Relaxed surfaces of GaNi2Al (Fm-3m)

Miller indices refer to the conventional cell with roughly a = 5.7 Å. A slab's termination, or an adsorbate's site, needn't be the most stable one. Unless it was free, the lattice is the bulk crystal's, which may come from another functional.

A (110) slab (4 Al, 4 Ga and 8 Ni atoms), relaxed in r2SCAN:
16
Lattice="4.0569 0 0 0 5.7373 0 0 0 20.0653" pbc="T T F"
Ga 0 0 6.855
Al 0 2.869 6.928
Ni 2.028 1.414 7.094
Ni 2.028 4.324 7.094
Al 2.028 0 9.013
Ga 2.028 2.869 8.994
Ni 0 1.426 9.055
Ni 0 4.311 9.055
Ni 2.028 1.442 11.01
Ni 2.028 4.295 11.01
Ga 0 0 11.071
Al 0 2.869 11.052
Ni 0 1.455 12.972
Ni 0 4.282 12.972
Al 2.028 0 13.137
Ga 2.028 2.869 13.21

A (110) slab with CO2H added as an adsorbate (8 Al, 1 C, 8 Ga, 1 H, 16 Ni and 2 O atoms), relaxed in r2SCAN with the first 16 atoms held:
36
Lattice="4.0569 5.7373 0 -4.0569 5.7373 0 0 0 20.0653" pbc="T T F"
Ga 0 0 5.605
Ga 0 5.737 5.605
Al 0 2.869 5.678
Al 0 8.606 5.678
Ni -2.028 4.324 5.844
Ni 2.028 4.324 5.844
Ni -2.028 7.151 5.844
Ni 2.028 7.151 5.844
Ga -2.028 2.869 7.744
Ga 2.028 2.869 7.744
Ni 0 1.426 7.805
Ni 0 4.311 7.805
Al -2.028 5.737 7.763
Al 2.028 5.737 7.763
Ni 0 7.164 7.805
Ni 0 10.048 7.805
Ni 2.016 4.289 9.729
Al -0.009 8.594 9.75
Al -0.002 2.851 9.806
Ni -2.042 4.337 9.814
Ga 0.012 5.745 9.798
Ga 4.041 5.756 9.839
Ni 2.052 7.203 9.798
Ni -2.044 7.129 9.86
Ni -0.041 9.96 11.644
Ni -0.009 4.294 11.687
Ni -0.017 7.208 11.69
Ni -0.109 1.427 11.892
Ga 2.011 2.9 11.884
Al 1.963 5.716 11.861
Ga 1.98 8.629 11.921
Al -1.952 5.696 12.056
C 0.438 0.95 13.618
O -2.586 5.958 13.788
H -0.873 1.896 14.548
O -0.124 1.322 14.758

A (110) slab with CO2H added as an adsorbate (8 Al, 1 C, 8 Ga, 1 H, 16 Ni and 2 O atoms), relaxed in r2SCAN with the first 16 atoms held:
36
Lattice="4.0569 5.7373 0 -4.0569 5.7373 0 0 0 20.0653" pbc="T T F"
Ga 0 0 5.605
Ga 0 5.737 5.605
Al 0 2.869 5.678
Al 0 8.606 5.678
Ni -2.028 4.324 5.844
Ni 2.028 4.324 5.844
Ni -2.028 7.151 5.844
Ni 2.028 7.151 5.844
Ga -2.028 2.869 7.744
Ga 2.028 2.869 7.744
Ni 0 1.426 7.805
Ni 0 4.311 7.805
Al -2.028 5.737 7.763
Al 2.028 5.737 7.763
Ni 0 7.164 7.805
Ni 0 10.048 7.805
Al 0.004 2.816 9.785
Ni -2.01 4.282 9.761
Ga -4.048 5.737 9.781
Ga -0.003 5.737 9.822
Ni -2.01 7.192 9.761
Al 0.004 8.659 9.785
Ni 2.021 4.336 9.861
Ni 2.021 7.139 9.861
Ni -0.021 4.136 11.69
Ni -0.021 7.338 11.69
Ni 0.087 1.268 11.811
Al -1.846 5.737 11.834
Ni 0.087 10.207 11.811
Ga 2.02 2.859 11.955
Al 1.756 5.737 12.023
Ga 2.02 8.615 11.955
C 3.781 5.737 13.341
O 2.528 5.737 13.7
O -3.474 5.737 14.382
H -4.002 5.737 15.199

A (110) slab with CO2H added as an adsorbate (8 Al, 1 C, 8 Ga, 1 H, 16 Ni and 2 O atoms), relaxed in r2SCAN with the first 16 atoms held:
36
Lattice="4.0569 5.7373 0 -4.0569 5.7373 0 0 0 20.0653" pbc="T T F"
Ga 0 0 5.605
Ga 0 5.737 5.605
Al 0 2.869 5.678
Al 0 8.606 5.678
Ni -2.028 4.324 5.844
Ni 2.028 4.324 5.844
Ni -2.028 7.151 5.844
Ni 2.028 7.151 5.844
Ga -2.028 2.869 7.744
Ga 2.028 2.869 7.744
Ni 0 1.426 7.805
Ni 0 4.311 7.805
Al -2.028 5.737 7.763
Al 2.028 5.737 7.763
Ni 0 7.164 7.805
Ni 0 10.048 7.805
Al -0.004 2.864 9.749
Ni 2.025 4.288 9.714
Ni -2.04 4.328 9.798
Ga 4.035 5.744 9.794
Ga 0 5.765 9.849
Ni 2.01 7.198 9.777
Al -0.017 8.568 9.818
Ni -2.037 7.129 9.872
Ni -0.009 4.243 11.649
Ni -0.026 1.477 11.683
Ni -0.015 10.029 11.663
Al 2.054 5.703 11.835
Ga -2.019 2.889 11.902
Ga 1.993 2.922 11.884
Ni 0.007 7.173 11.867
Al -2.107 5.702 12.102
O -1.849 5.79 13.935
O -0.008 7.067 13.872
C -0.885 6.425 14.475
H -0.845 6.396 15.571

A (110) slab with CO2H added as an adsorbate (8 Al, 1 C, 8 Ga, 1 H, 16 Ni and 2 O atoms), relaxed in r2SCAN with the first 16 atoms held:
36
Lattice="4.0569 5.7373 0 -4.0569 5.7373 0 0 0 20.0653" pbc="T T F"
Ga 0 0 5.605
Ga 0 5.737 5.605
Al 0 2.869 5.678
Al 0 8.606 5.678
Ni -2.028 4.324 5.844
Ni 2.028 4.324 5.844
Ni -2.028 7.151 5.844
Ni 2.028 7.151 5.844
Ga -2.028 2.869 7.744
Ga 2.028 2.869 7.744
Ni 0 1.426 7.805
Ni 0 4.311 7.805
Al -2.028 5.737 7.763
Al 2.028 5.737 7.763
Ni 0 7.164 7.805
Ni 0 10.048 7.805
Al -0.001 2.936 9.73
Al -0.001 8.539 9.73
Ni -2.052 4.315 9.807
Ni 2.05 4.315 9.807
Ga -0.001 5.737 9.796
Ni -2.052 7.16 9.807
Ni 2.05 7.16 9.807
Ga -0.001 0 9.872
Ni -0.001 1.667 11.59
Ni -0.001 9.808 11.59
Ni -0.001 4.366 11.721
Ni -0.001 7.109 11.721
Ga 2.027 2.869 11.93
Ga 2.027 8.606 11.931
Al -2.087 5.737 12.058
Al 2.085 5.737 12.058
O -2.922 5.738 13.781
O 2.919 5.737 13.781
C 4.056 5.737 14.327
H -0.001 11.472 15.423

A (110) slab with CO2H added as an adsorbate (8 Al, 1 C, 8 Ga, 1 H, 16 Ni and 2 O atoms), relaxed in r2SCAN with the first 16 atoms held:
36
Lattice="4.0569 5.7373 0 -4.0569 5.7373 0 0 0 20.0653" pbc="T T F"
Ga 0 0 5.605
Ga 0 5.737 5.605
Al 0 2.869 5.678
Al 0 8.606 5.678
Ni -2.028 4.324 5.844
Ni 2.028 4.324 5.844
Ni -2.028 7.151 5.844
Ni 2.028 7.151 5.844
Ga -2.028 2.869 7.744
Ga 2.028 2.869 7.744
Ni 0 1.426 7.805
Ni 0 4.311 7.805
Al -2.028 5.737 7.763
Al 2.028 5.737 7.763
Ni 0 7.164 7.805
Ni 0 10.048 7.805
Ni 2.029 7.182 9.724
Al -0.009 2.87 9.765
Ni -2.028 4.331 9.797
Ni 2.029 4.272 9.753
Ga 0.008 5.736 9.805
Ga 4.05 5.736 9.805
Al 0.011 8.607 9.765
Ni -2.028 7.168 9.902
Ni -0.026 1.474 11.653
Ni 0.011 4.261 11.673
Ni 0.029 7.212 11.653
Ni -0.008 9.999 11.673
Al 2.03 5.737 11.867
Ga 2.03 8.601 11.961
Ga 2.03 2.881 12.104
Al -2.027 5.71 12.105
O -2.027 5.975 13.938
O -2.027 8.218 14.156
C -2.026 7.057 14.607
H -2.025 6.935 15.698

A (110) slab (8 Al, 8 Ga and 16 Ni atoms), relaxed in HSE06+D4 with the first 16 atoms held:
32
Lattice="4.0569 5.7373 0 -4.0569 5.7373 0 0 0 20.0653" pbc="T T F"
Ga 0 0 5.605
Ga 0 5.737 5.605
Al 0 2.869 5.678
Al 0 8.606 5.678
Ni -2.028 4.324 5.844
Ni 2.028 4.324 5.844
Ni -2.028 7.151 5.844
Ni 2.028 7.151 5.844
Ga -2.028 2.869 7.744
Ga 2.028 2.869 7.744
Ni 0 1.426 7.805
Ni 0 4.311 7.805
Al -2.028 5.737 7.763
Al 2.028 5.737 7.763
Ni 0 7.164 7.805
Ni 0 10.048 7.805
Ni -2.028 4.297 9.705
Ni 2.028 4.297 9.705
Ni -2.028 7.178 9.705
Ni 2.028 7.178 9.705
Ga 0 0 9.788
Al 0 2.869 9.77
Ga 0 5.737 9.788
Al 0 8.606 9.77
Ni 0 1.454 11.674
Ni 0 4.283 11.674
Ni 0 7.192 11.674
Ni 0 10.02 11.674
Al -2.028 5.737 11.8
Al 2.028 5.737 11.8
Ga -2.028 2.869 11.879
Ga 2.028 2.869 11.879

A (110) slab with CO2H added as an adsorbate (8 Al, 1 C, 8 Ga, 1 H, 16 Ni and 2 O atoms), relaxed in HSE06+D4 with the first 16 atoms held:
36
Lattice="4.0569 5.7373 0 -4.0569 5.7373 0 0 0 20.0653" pbc="T T F"
Ga 0 0 5.605
Ga 0 5.737 5.605
Al 0 2.869 5.678
Al 0 8.606 5.678
Ni -2.028 4.324 5.844
Ni 2.028 4.324 5.844
Ni -2.028 7.151 5.844
Ni 2.028 7.151 5.844
Ga -2.028 2.869 7.744
Ga 2.028 2.869 7.744
Ni 0 1.426 7.805
Ni 0 4.311 7.805
Al -2.028 5.737 7.763
Al 2.028 5.737 7.763
Ni 0 7.164 7.805
Ni 0 10.048 7.805
Ni 1.986 4.278 9.664
Ni -2.066 4.351 9.749
Ni 2.025 7.228 9.732
Al -0.039 8.61 9.725
Al -0.021 2.851 9.753
Ga -0.006 5.737 9.777
Ga 4.011 5.75 9.782
Ni -2.063 7.112 9.786
Ni -0.038 4.238 11.641
Ni -0.042 7.221 11.63
Ni -0.098 10.006 11.603
Ni -0.208 1.411 11.802
Ga 1.986 2.889 11.794
Al 1.901 5.711 11.764
Ga 1.92 8.644 11.837
Al -1.955 5.705 11.906
C 0.387 0.886 13.481
O -2.597 5.962 13.627
H -0.978 1.717 14.428
O -0.194 1.188 14.62

A (110) slab with CO2H added as an adsorbate (8 Al, 1 C, 8 Ga, 1 H, 16 Ni and 2 O atoms), relaxed in HSE06+D4 with the first 16 atoms held:
36
Lattice="4.0569 5.7373 0 -4.0569 5.7373 0 0 0 20.0653" pbc="T T F"
Ga 0 0 5.605
Ga 0 5.737 5.605
Al 0 2.869 5.678
Al 0 8.606 5.678
Ni -2.028 4.324 5.844
Ni 2.028 4.324 5.844
Ni -2.028 7.151 5.844
Ni 2.028 7.151 5.844
Ga -2.028 2.869 7.744
Ga 2.028 2.869 7.744
Ni 0 1.426 7.805
Ni 0 4.311 7.805
Al -2.028 5.737 7.763
Al 2.028 5.737 7.763
Ni 0 7.164 7.805
Ni 0 10.048 7.805
Ni 2.016 4.283 9.648
Al -0.01 2.871 9.718
Ni -2.054 4.337 9.748
Ni 1.996 7.223 9.729
Ga 4.015 5.741 9.774
Ga -0.004 5.769 9.804
Ni -2.057 7.107 9.823
Al -0.038 8.562 9.781
Ni -0.058 1.486 11.632
Ni -0.024 4.263 11.595
Ni -0.042 10.002 11.615
Ga -2.034 2.891 11.834
Ga 1.961 2.923 11.807
Al 2.041 5.702 11.755
Ni -0.012 7.166 11.812
Al -2.137 5.711 11.976
O -1.886 5.767 13.803
O -0.038 7.019 13.794
C -0.927 6.379 14.366
H -0.905 6.328 15.461

A (110) slab with CO2H added as an adsorbate (8 Al, 1 C, 8 Ga, 1 H, 16 Ni and 2 O atoms), relaxed in HSE06+D4 with the first 16 atoms held:
36
Lattice="4.0569 5.7373 0 -4.0569 5.7373 0 0 0 20.0653" pbc="T T F"
Ga 0 0 5.605
Ga 0 5.737 5.605
Al 0 2.869 5.678
Al 0 8.606 5.678
Ni -2.028 4.324 5.844
Ni 2.028 4.324 5.844
Ni -2.028 7.151 5.844
Ni 2.028 7.151 5.844
Ga -2.028 2.869 7.744
Ga 2.028 2.869 7.744
Ni 0 1.426 7.805
Ni 0 4.311 7.805
Al -2.028 5.737 7.763
Al 2.028 5.737 7.763
Ni 0 7.164 7.805
Ni 0 10.048 7.805
Al 0 2.921 9.69
Ni -2.043 4.319 9.75
Ni 2.042 4.319 9.75
Ni 2.042 7.156 9.75
Al 0 8.554 9.69
Ga 0 0 9.833
Ga 0 5.737 9.771
Ni -2.043 7.156 9.75
Ni -0.001 1.672 11.534
Ni -0.001 9.803 11.533
Ni -0.001 4.348 11.656
Ni -0.001 7.127 11.656
Ga -2.029 2.869 11.856
Ga 2.028 2.869 11.856
Al -2.056 5.738 11.933
Al 2.055 5.738 11.933
O -2.927 5.739 13.632
O 2.926 5.739 13.632
C 4.056 5.736 14.174
H -0.001 11.469 15.271
